Relaxed structures from a DFT study of Co substituting for Al at the Σ5 (310)[001] symmetric tilt grain boundary in CsCl-type RuAl

They can include metastable forms and reference structures, such as a clean host or a free molecule. Learned potentials proposed many of the starting structures, and made any amorphous part.

A slab (Al77CoRu78, net moment 6.9 μB), relaxed in r2SCAN with the first 24 atoms held:
156
Lattice="8.9491 0 0 0 9.4332 0 0 0 37.64" pbc="T T F"
Al 0.002 8.624 17.707
Al 2.985 8.624 17.707
Al 5.968 8.624 17.707
Ru 1.493 3.805 18.046
Ru 4.476 3.805 18.046
Ru 7.459 3.805 18.046
Al 0.002 1.776 18.647
Al 2.985 1.776 18.647
Al 5.968 1.776 18.647
Ru 0.002 6.536 18.913
Ru 2.985 6.536 18.913
Ru 5.968 6.536 18.913
Ru 1.493 8.679 19.827
Ru 4.476 8.679 19.827
Ru 7.459 8.679 19.827
Al 0.002 4.094 20.071
Al 2.985 4.094 20.071
Al 5.968 4.094 20.071
Ru 1.493 5.921 20.908
Ru 4.476 5.921 20.908
Ru 7.459 5.921 20.908
Al 0.002 0.979 21.171
Al 2.985 0.979 21.171
Al 5.968 0.979 21.171
Ru 0.003 2.775 6.513
Ru 2.973 2.766 6.508
Ru 5.983 2.767 6.508
Ru 1.488 0.979 7.507
Ru 4.478 0.972 7.493
Ru 7.468 0.979 7.506
Co 0.002 5.424 7.516
Al 2.948 5.386 7.578
Al 6.005 5.388 7.578
Ru 1.454 3.573 8.395
Ru 4.478 3.566 8.4
Ru 7.5 3.574 8.394
Al 0.002 8.397 8.398
Al 2.979 8.4 8.421
Al 5.976 8.399 8.421
Ru 4.476 6.486 9.214
Ru 1.471 6.469 9.251
Ru 7.484 6.469 9.252
Al 2.988 1.706 9.438
Al 5.966 1.706 9.439
Al 0.002 1.696 9.454
Al 2.994 4.642 10.34
Al 5.959 4.642 10.34
Ru 1.496 9.263 10.308
Ru 4.477 9.274 10.309
Ru 7.458 9.262 10.308
Al 0.002 4.631 10.354
Ru 1.498 2.727 11.22
Ru 4.477 2.729 11.223
Ru 7.455 2.727 11.22
Al 0.002 7.405 11.233
Al 2.994 7.403 11.22
Al 5.96 7.402 11.22
Al 0.002 0.838 12.191
Al 2.986 0.837 12.192
Al 5.968 0.837 12.192
Ru 1.497 5.556 12.197
Ru 4.476 5.555 12.201
Ru 7.456 5.555 12.197
Al 0.002 3.636 13.099
Al 2.986 3.637 13.1
Al 5.967 3.637 13.1
Ru 1.495 8.382 13.121
Ru 4.477 8.38 13.121
Ru 7.458 8.382 13.121
Ru 1.494 1.782 14.081
Ru 4.476 1.782 14.085
Ru 7.459 1.782 14.081
Al 0.002 6.535 14.091
Al 2.985 6.535 14.093
Al 5.968 6.535 14.093
Ru 1.493 4.603 14.952
Ru 4.476 4.601 14.956
Ru 7.459 4.603 14.952
Al 0.002 9.306 14.994
Al 2.985 9.307 14.995
Al 5.968 9.307 14.995
Al 0.002 2.809 15.98
Al 2.984 2.809 15.982
Al 5.969 2.809 15.982
Ru 1.492 7.439 16.049
Ru 4.476 7.439 16.049
Ru 7.46 7.439 16.049
Al 0.002 5.478 16.72
Al 2.984 5.479 16.721
Al 5.968 5.479 16.721
Ru 1.493 0.943 16.873
Ru 4.476 0.943 16.873
Ru 7.46 0.943 16.873
Ru 1.493 2.96 21.758
Ru 4.476 2.96 21.757
Ru 7.46 2.96 21.758
Al 0.002 7.744 21.859
Al 2.984 7.744 21.859
Al 5.968 7.744 21.859
Al 0.002 4.818 22.831
Al 2.985 4.818 22.831
Al 5.968 4.818 22.831
Ru 1.493 0.104 22.896
Ru 4.476 0.104 22.896
Ru 7.459 0.104 22.896
Ru 1.493 6.716 23.721
Ru 4.476 6.716 23.721
Ru 7.459 6.716 23.721
Al 0.002 2.025 23.754
Al 2.986 2.025 23.753
Al 5.968 2.025 23.753
Ru 1.494 3.871 24.693
Ru 4.477 3.871 24.693
Ru 7.46 3.871 24.693
Al 0.002 8.561 24.754
Al 2.985 8.561 24.754
Al 5.968 8.561 24.754
Al 0.003 5.782 25.607
Al 2.986 5.782 25.607
Al 5.969 5.782 25.607
Ru 1.494 1.042 25.653
Ru 4.477 1.042 25.653
Ru 7.46 1.042 25.653
Al 0.003 2.914 26.589
Al 2.986 2.914 26.589
Al 5.969 2.914 26.589
Ru 1.494 7.639 26.612
Ru 4.477 7.639 26.612
Ru 7.46 7.639 26.612
Al 0.004 0.091 27.541
Al 2.987 0.091 27.541
Al 5.97 0.091 27.541
Ru 1.495 4.809 27.464
Ru 4.478 4.809 27.464
Ru 7.461 4.809 27.464
Ru 1.496 2.013 28.548
Ru 4.479 2.013 28.548
Ru 7.462 2.013 28.548
Al 0.003 6.653 28.464
Al 2.986 6.653 28.464
Al 5.969 6.653 28.464
Al 0.004 3.894 29.334
Al 2.987 3.894 29.334
Al 5.97 3.894 29.334
Ru 1.496 8.554 29.496
Ru 4.479 8.554 29.495
Ru 7.462 8.554 29.496
Al 0.003 0.944 30.169
Al 2.986 0.944 30.169
Al 5.97 0.944 30.169
Ru 1.496 5.667 30.341
Ru 4.479 5.667 30.341
Ru 7.462 5.667 30.341
Al 0.003 7.441 31.14
Al 2.986 7.441 31.14
Al 5.969 7.441 31.14

A slab (Al77CoRu78, net moment 7.9 μB), relaxed in r2SCAN with the first 24 atoms held:
156
Lattice="8.9491 0 0 0 9.4332 0 0 0 37.64" pbc="T T F"
Al 0.002 8.624 17.707
Al 2.985 8.624 17.707
Al 5.968 8.624 17.707
Ru 1.493 3.805 18.046
Ru 4.476 3.805 18.046
Ru 7.459 3.805 18.046
Al 0.002 1.776 18.647
Al 2.985 1.776 18.647
Al 5.968 1.776 18.647
Ru 0.002 6.536 18.913
Ru 2.985 6.536 18.913
Ru 5.968 6.536 18.913
Ru 1.493 8.679 19.827
Ru 4.476 8.679 19.827
Ru 7.459 8.679 19.827
Al 0.002 4.094 20.071
Al 2.985 4.094 20.071
Al 5.968 4.094 20.071
Ru 1.493 5.921 20.908
Ru 4.476 5.921 20.908
Ru 7.459 5.921 20.908
Al 0.002 0.979 21.171
Al 2.985 0.979 21.171
Al 5.968 0.979 21.171
Ru 0.004 2.739 6.506
Ru 2.978 2.738 6.5
Ru 5.976 2.737 6.499
Ru 1.502 0.957 7.513
Ru 4.477 0.968 7.49
Ru 7.452 0.958 7.513
Al 0.003 5.42 7.591
Al 2.977 5.39 7.612
Al 5.976 5.389 7.613
Ru 1.486 3.567 8.398
Ru 4.476 3.557 8.387
Ru 7.467 3.567 8.398
Co 0.003 8.409 8.38
Al 2.992 8.392 8.402
Al 5.961 8.394 8.402
Ru 1.484 6.501 9.249
Ru 4.477 6.482 9.233
Ru 7.47 6.502 9.249
Al 0.002 1.72 9.446
Al 2.991 1.713 9.453
Al 5.962 1.713 9.453
Al 0.002 4.637 10.346
Al 2.987 4.636 10.343
Al 5.966 4.636 10.343
Ru 1.474 9.255 10.272
Ru 4.477 9.275 10.308
Ru 7.48 9.255 10.273
Ru 1.495 2.723 11.229
Ru 4.476 2.731 11.23
Ru 7.458 2.722 11.229
Al 0.002 7.392 11.24
Al 2.99 7.404 11.222
Al 5.963 7.404 11.223
Al 0.002 0.835 12.191
Al 2.987 0.836 12.193
Al 5.965 0.837 12.192
Ru 7.456 5.55 12.197
Ru 1.496 5.55 12.197
Ru 4.476 5.555 12.201
Al 0.002 3.637 13.102
Al 2.986 3.637 13.105
Al 5.966 3.637 13.105
Ru 1.496 8.385 13.111
Ru 4.476 8.379 13.121
Ru 7.457 8.385 13.11
Ru 1.493 1.781 14.084
Ru 4.476 1.781 14.086
Ru 7.46 1.781 14.083
Al 0.002 6.534 14.09
Al 2.983 6.535 14.092
Al 5.969 6.535 14.092
Ru 1.493 4.602 14.955
Ru 4.476 4.602 14.958
Ru 7.459 4.602 14.955
Al 0.002 9.305 14.991
Al 2.985 9.306 14.995
Al 5.968 9.306 14.994
Al 0.002 2.809 15.983
Al 2.984 2.808 15.982
Al 5.968 2.809 15.983
Ru 1.492 7.442 16.043
Ru 4.476 7.439 16.05
Ru 7.46 7.442 16.043
Al 0.002 5.481 16.72
Al 2.983 5.481 16.721
Al 5.969 5.481 16.721
Ru 1.493 0.942 16.872
Ru 4.476 0.943 16.873
Ru 7.46 0.942 16.872
Ru 1.493 2.959 21.758
Ru 4.476 2.96 21.757
Ru 7.459 2.959 21.758
Al 0.001 7.744 21.859
Al 2.985 7.744 21.859
Al 5.968 7.744 21.859
Al 0.002 4.818 22.831
Al 2.985 4.818 22.831
Al 5.968 4.818 22.831
Ru 1.493 0.104 22.896
Ru 4.476 0.104 22.896
Ru 7.459 0.104 22.896
Ru 1.493 6.716 23.721
Ru 4.476 6.716 23.721
Ru 7.459 6.716 23.721
Al 0.002 2.025 23.753
Al 2.985 2.025 23.753
Al 5.968 2.025 23.753
Ru 1.494 3.871 24.693
Ru 4.477 3.871 24.693
Ru 7.46 3.871 24.693
Al 0.002 8.561 24.754
Al 2.985 8.561 24.754
Al 5.968 8.561 24.754
Al 0.003 5.782 25.607
Al 2.986 5.782 25.607
Al 5.969 5.782 25.607
Ru 1.494 1.042 25.653
Ru 4.477 1.042 25.653
Ru 7.46 1.042 25.653
Al 0.003 2.914 26.589
Al 2.986 2.914 26.589
Al 5.969 2.914 26.589
Ru 1.494 7.639 26.612
Ru 4.477 7.639 26.612
Ru 7.46 7.639 26.612
Al 0.004 0.091 27.541
Al 2.987 0.091 27.541
Al 5.97 0.091 27.541
Ru 1.495 4.809 27.464
Ru 4.478 4.809 27.464
Ru 7.461 4.809 27.464
Ru 1.496 2.013 28.548
Ru 4.479 2.013 28.548
Ru 7.462 2.013 28.548
Al 0.003 6.653 28.464
Al 2.986 6.653 28.464
Al 5.969 6.653 28.464
Al 0.004 3.894 29.334
Al 2.986 3.894 29.334
Al 5.97 3.894 29.334
Ru 1.496 8.554 29.496
Ru 4.479 8.554 29.496
Ru 7.462 8.554 29.496
Al 0.003 0.944 30.169
Al 2.986 0.944 30.169
Al 5.969 0.944 30.169
Ru 1.496 5.667 30.341
Ru 4.479 5.667 30.341
Ru 7.462 5.667 30.341
Al 0.003 7.44 31.14
Al 2.986 7.44 31.14
Al 5.969 7.44 31.14

A slab (Al77CoRu78, net moment 7.9 μB), relaxed in r2SCAN with the first 24 atoms held:
156
Lattice="8.9491 0 0 0 9.4332 0 0 0 37.64" pbc="T T F"
Al 0.002 8.624 17.707
Al 2.985 8.624 17.707
Al 5.968 8.624 17.707
Ru 1.493 3.805 18.046
Ru 4.476 3.805 18.046
Ru 7.459 3.805 18.046
Al 0.002 1.776 18.647
Al 2.985 1.776 18.647
Al 5.968 1.776 18.647
Ru 0.002 6.536 18.913
Ru 2.985 6.536 18.913
Ru 5.968 6.536 18.913
Ru 1.493 8.679 19.827
Ru 4.476 8.679 19.827
Ru 7.459 8.679 19.827
Al 0.002 4.094 20.071
Al 2.985 4.094 20.071
Al 5.968 4.094 20.071
Ru 1.493 5.921 20.908
Ru 4.476 5.921 20.908
Ru 7.459 5.921 20.908
Al 0.002 0.979 21.171
Al 2.985 0.979 21.171
Al 5.968 0.979 21.171
Ru 0.004 2.753 6.495
Ru 2.987 2.756 6.496
Ru 5.97 2.756 6.496
Ru 1.496 0.966 7.484
Ru 4.478 0.967 7.484
Ru 7.461 0.965 7.484
Al 0.002 5.384 7.595
Al 2.986 5.384 7.597
Al 5.968 5.384 7.597
Ru 1.493 3.552 8.396
Ru 4.477 3.552 8.398
Ru 7.461 3.552 8.396
Al 0.003 8.408 8.424
Al 2.986 8.408 8.423
Al 5.968 8.408 8.423
Ru 1.494 6.486 9.228
Ru 4.478 6.485 9.229
Ru 7.461 6.486 9.228
Al 0.003 1.701 9.443
Al 2.985 1.702 9.443
Al 5.969 1.702 9.443
Al 0.002 4.645 10.338
Al 2.985 4.644 10.338
Al 5.969 4.644 10.338
Ru 1.495 9.275 10.314
Ru 4.478 9.275 10.314
Ru 7.46 9.275 10.314
Ru 1.493 2.733 11.223
Ru 4.477 2.733 11.223
Ru 7.46 2.733 11.223
Al 0.003 7.401 11.212
Al 2.986 7.401 11.211
Al 5.969 7.401 11.211
Al 0.002 0.842 12.195
Al 2.985 0.842 12.195
Al 5.969 0.842 12.195
Ru 1.494 5.556 12.201
Ru 4.477 5.556 12.2
Ru 7.46 5.556 12.201
Al 0.002 3.638 13.101
Al 2.985 3.638 13.1
Al 5.968 3.638 13.1
Ru 1.494 8.379 13.116
Ru 4.477 8.38 13.115
Ru 7.46 8.38 13.116
Ru 1.494 1.782 14.085
Ru 4.476 1.782 14.085
Ru 7.459 1.783 14.085
Al 0.002 6.535 14.093
Al 2.985 6.535 14.093
Al 5.968 6.535 14.093
Ru 1.493 4.602 14.955
Ru 4.476 4.601 14.955
Ru 7.459 4.602 14.955
Al 0.002 9.306 14.993
Al 2.985 9.305 14.993
Al 5.968 9.305 14.993
Al 0.002 2.809 15.983
Al 2.985 2.809 15.983
Al 5.968 2.809 15.983
Ru 1.493 7.44 16.048
Ru 4.476 7.44 16.048
Ru 7.459 7.44 16.048
Al 0.002 5.479 16.721
Al 2.985 5.479 16.721
Al 5.967 5.479 16.721
Ru 1.494 0.942 16.872
Ru 4.476 0.942 16.872
Ru 7.46 0.942 16.872
Ru 1.493 2.959 21.757
Ru 4.476 2.96 21.756
Ru 7.46 2.959 21.758
Al 0.001 7.743 21.863
Al 2.984 7.744 21.861
Al 5.968 7.744 21.861
Al 0.002 4.82 22.831
Al 2.985 4.819 22.83
Al 5.967 4.819 22.83
Ru 1.494 0.106 22.898
Ru 4.476 0.104 22.896
Ru 7.458 0.105 22.898
Ru 1.495 6.715 23.725
Ru 4.476 6.716 23.722
Ru 7.457 6.714 23.725
Al 0.001 2.025 23.755
Al 2.984 2.025 23.752
Al 5.969 2.025 23.753
Ru 1.494 3.873 24.689
Ru 4.476 3.87 24.688
Ru 7.459 3.873 24.689
Al 0.002 8.559 24.751
Al 2.984 8.562 24.755
Al 5.968 8.562 24.755
Al 0.003 5.779 25.611
Al 2.986 5.776 25.611
Al 5.967 5.776 25.612
Ru 1.494 1.043 25.657
Ru 4.476 1.045 25.651
Ru 7.459 1.044 25.658
Al 0.003 2.918 26.575
Al 2.991 2.917 26.583
Al 5.962 2.917 26.583
Ru 1.496 7.635 26.616
Ru 4.477 7.636 26.61
Ru 7.457 7.635 26.616
Al 0.003 0.084 27.526
Al 2.999 0.093 27.533
Al 5.956 0.092 27.533
Ru 1.492 4.798 27.472
Ru 4.477 4.801 27.473
Ru 7.462 4.798 27.472
Ru 1.477 1.992 28.53
Ru 7.477 1.991 28.526
Al 0.003 6.647 28.454
Al 2.995 6.647 28.46
Al 5.959 6.647 28.459
Ru 4.477 2.017 28.562
Al 2.969 3.888 29.341
Al 5.986 3.888 29.341
Al 0.001 3.871 29.361
Ru 1.486 8.566 29.46
Ru 4.479 8.567 29.498
Ru 7.471 8.568 29.463
Al 2.954 0.953 30.188
Al 6.001 0.956 30.188
Co 0.003 0.975 30.265
Ru 1.48 5.687 30.333
Ru 4.478 5.667 30.339
Ru 7.476 5.689 30.333
Al 0.004 7.499 31.138
Al 2.98 7.451 31.121
Al 5.975 7.451 31.121

A slab (Al77CoRu78, net moment 4.2 μB), relaxed in r2SCAN with the first 24 atoms held:
156
Lattice="8.9491 0 0 0 9.4332 0 0 0 37.64" pbc="T T F"
Al 0.002 8.624 17.707
Al 2.985 8.624 17.707
Al 5.968 8.624 17.707
Ru 1.493 3.805 18.046
Ru 4.476 3.805 18.046
Ru 7.459 3.805 18.046
Al 0.002 1.776 18.647
Al 2.985 1.776 18.647
Al 5.968 1.776 18.647
Ru 0.002 6.536 18.913
Ru 2.985 6.536 18.913
Ru 5.968 6.536 18.913
Ru 1.493 8.679 19.827
Ru 4.476 8.679 19.827
Ru 7.459 8.679 19.827
Al 0.002 4.094 20.071
Al 2.985 4.094 20.071
Al 5.968 4.094 20.071
Ru 1.493 5.921 20.908
Ru 4.476 5.921 20.908
Ru 7.459 5.921 20.908
Al 0.002 0.979 21.171
Al 2.985 0.979 21.171
Al 5.968 0.979 21.171
Ru 2.976 2.76 6.491
Ru 6.009 2.752 6.511
Ru 8.932 2.759 6.516
Ru 1.5 0.965 7.511
Ru 4.47 0.953 7.495
Ru 7.468 0.956 7.5
Co 0 5.426 7.514
Al 2.943 5.396 7.593
Al 5.999 5.404 7.582
Ru 1.456 3.573 8.387
Ru 4.474 3.573 8.387
Ru 7.491 3.583 8.388
Al 0.011 8.396 8.411
Al 2.976 8.396 8.428
Al 5.972 8.395 8.434
Ru 4.476 6.488 9.221
Ru 1.47 6.471 9.26
Ru 7.485 6.471 9.253
Al 0.002 1.696 9.444
Al 2.99 1.709 9.435
Al 5.961 1.704 9.43
Al 0.003 4.63 10.35
Al 2.993 4.638 10.338
Al 5.958 4.641 10.337
Ru 1.497 9.267 10.315
Ru 4.476 9.275 10.315
Ru 7.458 9.265 10.311
Ru 1.497 2.727 11.216
Ru 4.478 2.73 11.22
Ru 7.455 2.727 11.213
Al 0.002 7.407 11.236
Al 2.993 7.403 11.223
Al 5.961 7.404 11.223
Al 0.001 0.841 12.191
Al 2.986 0.84 12.194
Al 5.968 0.839 12.193
Ru 1.496 5.555 12.196
Ru 4.476 5.555 12.2
Ru 7.456 5.555 12.196
Al 0.001 3.635 13.096
Al 2.985 3.637 13.098
Al 5.968 3.637 13.098
Ru 1.495 8.383 13.123
Ru 4.476 8.38 13.122
Ru 7.458 8.383 13.122
Ru 1.493 1.783 14.081
Ru 4.476 1.783 14.084
Ru 7.459 1.783 14.082
Al 0.001 6.535 14.09
Al 2.985 6.535 14.093
Al 5.968 6.535 14.093
Ru 1.493 4.603 14.951
Ru 4.476 4.601 14.954
Ru 7.459 4.603 14.951
Al 0.002 9.307 14.995
Al 2.985 9.308 14.996
Al 5.968 9.308 14.996
Al 0.002 2.809 15.98
Al 2.984 2.809 15.982
Al 5.968 2.809 15.982
Ru 1.492 7.439 16.049
Ru 4.476 7.439 16.049
Ru 7.459 7.439 16.049
Al 0.001 5.478 16.72
Al 2.984 5.479 16.72
Al 5.968 5.479 16.72
Ru 1.493 0.943 16.873
Ru 4.476 0.943 16.873
Ru 7.46 0.943 16.873
Ru 1.493 2.96 21.758
Ru 4.476 2.96 21.757
Ru 7.46 2.96 21.758
Al 0.002 7.744 21.859
Al 2.984 7.744 21.859
Al 5.968 7.744 21.859
Al 0.002 4.818 22.831
Al 2.985 4.818 22.831
Al 5.968 4.818 22.831
Ru 1.493 0.104 22.896
Ru 4.476 0.104 22.896
Ru 7.459 0.104 22.896
Ru 1.493 6.716 23.721
Ru 4.476 6.716 23.721
Ru 7.459 6.716 23.721
Al 0.002 2.025 23.754
Al 2.985 2.025 23.753
Al 5.968 2.025 23.753
Ru 1.494 3.871 24.693
Ru 4.477 3.871 24.693
Ru 7.46 3.871 24.693
Al 0.002 8.561 24.754
Al 2.985 8.561 24.754
Al 5.968 8.561 24.753
Al 0.003 5.782 25.607
Al 2.986 5.782 25.607
Al 5.969 5.782 25.607
Ru 1.494 1.042 25.653
Ru 4.477 1.042 25.653
Ru 7.46 1.042 25.653
Al 0.003 2.914 26.589
Al 2.986 2.914 26.589
Al 5.969 2.914 26.589
Ru 1.494 7.639 26.612
Ru 4.477 7.639 26.612
Ru 7.46 7.639 26.612
Al 0.004 0.091 27.541
Al 2.987 0.091 27.541
Al 5.97 0.091 27.541
Ru 1.495 4.809 27.464
Ru 4.478 4.809 27.464
Ru 7.461 4.809 27.464
Ru 1.496 2.013 28.548
Ru 4.479 2.013 28.548
Ru 7.462 2.013 28.548
Al 0.003 6.653 28.464
Al 2.986 6.653 28.464
Al 5.969 6.653 28.464
Al 0.004 3.894 29.334
Al 2.987 3.894 29.334
Al 5.97 3.894 29.334
Ru 1.496 8.554 29.495
Ru 4.479 8.554 29.495
Ru 7.462 8.554 29.495
Al 0.003 0.944 30.169
Al 2.986 0.944 30.169
Al 5.969 0.944 30.169
Ru 1.496 5.667 30.341
Ru 4.479 5.667 30.341
Ru 7.462 5.667 30.341
Al 0.003 7.441 31.14
Al 2.986 7.44 31.14
Al 5.969 7.44 31.14

A slab (Al77CoRu78, net moment 2.3 μB), relaxed in r2SCAN with the first 24 atoms held:
156
Lattice="8.9491 0 0 0 9.4332 0 0 0 37.64" pbc="T T F"
Al 0.002 8.624 17.707
Al 2.985 8.624 17.707
Al 5.968 8.624 17.707
Ru 1.493 3.805 18.046
Ru 4.476 3.805 18.046
Ru 7.459 3.805 18.046
Al 0.002 1.776 18.647
Al 2.985 1.776 18.647
Al 5.968 1.776 18.647
Ru 0.002 6.536 18.913
Ru 2.985 6.536 18.913
Ru 5.968 6.536 18.913
Ru 1.493 8.679 19.827
Ru 4.476 8.679 19.827
Ru 7.459 8.679 19.827
Al 0.002 4.094 20.071
Al 2.985 4.094 20.071
Al 5.968 4.094 20.071
Ru 1.493 5.921 20.908
Ru 4.476 5.921 20.908
Ru 7.459 5.921 20.908
Al 0.002 0.979 21.171
Al 2.985 0.979 21.171
Al 5.968 0.979 21.171
Ru 0.003 2.743 6.477
Ru 3.014 2.725 6.49
Ru 5.941 2.725 6.49
Ru 1.49 0.95 7.49
Ru 4.478 0.94 7.48
Ru 7.466 0.95 7.49
Al 0.002 5.387 7.608
Al 2.978 5.395 7.607
Al 5.976 5.395 7.607
Ru 1.494 3.553 8.384
Ru 4.477 3.559 8.378
Ru 7.46 3.553 8.383
Al 0.002 8.407 8.427
Al 2.979 8.402 8.436
Al 5.975 8.403 8.436
Ru 1.492 6.487 9.236
Ru 4.477 6.486 9.233
Ru 7.463 6.487 9.236
Al 0.002 1.702 9.436
Al 2.983 1.7 9.434
Al 5.971 1.7 9.434
Al 0.002 4.638 10.334
Al 2.983 4.64 10.335
Al 5.971 4.64 10.335
Ru 1.493 9.276 10.32
Ru 4.477 9.276 10.315
Ru 7.462 9.276 10.32
Ru 1.494 2.732 11.219
Ru 4.477 2.733 11.214
Ru 7.459 2.732 11.219
Al 0.002 7.401 11.218
Al 2.985 7.401 11.216
Al 5.969 7.401 11.216
Al 0.002 0.844 12.197
Al 2.986 0.844 12.194
Al 5.967 0.844 12.194
Ru 1.493 5.554 12.2
Ru 4.476 5.555 12.198
Ru 7.46 5.554 12.2
Al 0.002 3.636 13.098
Al 2.986 3.637 13.097
Al 5.967 3.637 13.097
Ru 1.494 8.38 13.118
Ru 4.476 8.38 13.117
Ru 7.459 8.38 13.118
Ru 1.494 1.783 14.084
Ru 4.476 1.783 14.084
Ru 7.458 1.783 14.084
Al 0.002 6.535 14.092
Al 2.985 6.534 14.092
Al 5.967 6.534 14.092
Ru 1.493 4.601 14.954
Ru 4.476 4.601 14.954
Ru 7.459 4.601 14.954
Al 0.002 9.306 14.993
Al 2.985 9.306 14.993
Al 5.968 9.306 14.993
Al 0.002 2.809 15.982
Al 2.985 2.809 15.983
Al 5.968 2.809 15.983
Ru 1.493 7.439 16.048
Ru 4.476 7.439 16.048
Ru 7.459 7.439 16.048
Al 0.001 5.479 16.72
Al 2.984 5.479 16.72
Al 5.968 5.479 16.72
Ru 1.494 0.942 16.872
Ru 4.476 0.942 16.872
Ru 7.46 0.942 16.872
Ru 1.493 2.961 21.763
Ru 4.476 2.959 21.756
Ru 7.46 2.961 21.763
Al 0.001 7.742 21.86
Al 2.985 7.743 21.858
Al 5.967 7.743 21.859
Al 0.001 4.82 22.833
Al 2.984 4.818 22.831
Al 5.968 4.818 22.831
Ru 1.492 0.105 22.895
Ru 4.476 0.103 22.893
Ru 7.46 0.104 22.894
Ru 1.495 6.716 23.724
Ru 4.476 6.714 23.721
Ru 7.456 6.716 23.724
Al 0.002 2.026 23.756
Al 2.987 2.025 23.752
Al 5.966 2.024 23.753
Ru 1.496 3.869 24.699
Ru 4.476 3.873 24.69
Ru 7.456 3.869 24.699
Al 2.983 8.561 24.748
Al 5.969 8.562 24.748
Al 0.002 8.558 24.751
Ru 1.495 1.036 25.649
Ru 4.476 1.039 25.648
Ru 7.459 1.036 25.65
Al 0.003 5.777 25.602
Al 2.982 5.783 25.612
Al 5.971 5.783 25.613
Al 0.003 2.917 26.585
Al 2.988 2.905 26.584
Al 5.965 2.905 26.584
Ru 1.476 7.631 26.628
Ru 4.477 7.644 26.596
Ru 7.478 7.631 26.628
Al 0.004 0.097 27.538
Al 2.987 0.089 27.533
Al 5.968 0.09 27.533
Ru 1.484 4.822 27.482
Ru 4.477 4.795 27.455
Ru 7.471 4.822 27.48
Ru 1.495 2.016 28.54
Ru 4.478 2.01 28.547
Ru 7.461 2.015 28.539
Co 0.003 6.632 28.471
Al 3.01 6.658 28.45
Al 5.945 6.657 28.451
Al 2.994 3.89 29.34
Al 5.962 3.89 29.34
Al 0.002 3.882 29.362
Ru 1.496 8.546 29.471
Ru 7.46 8.545 29.47
Ru 4.479 8.562 29.496
Al 0.003 0.93 30.158
Al 2.981 0.944 30.162
Al 5.975 0.945 30.163
Ru 1.501 5.689 30.299
Ru 4.478 5.671 30.346
Ru 7.456 5.69 30.299
Al 0.003 7.45 31.133
Al 2.987 7.448 31.139
Al 5.968 7.447 31.14
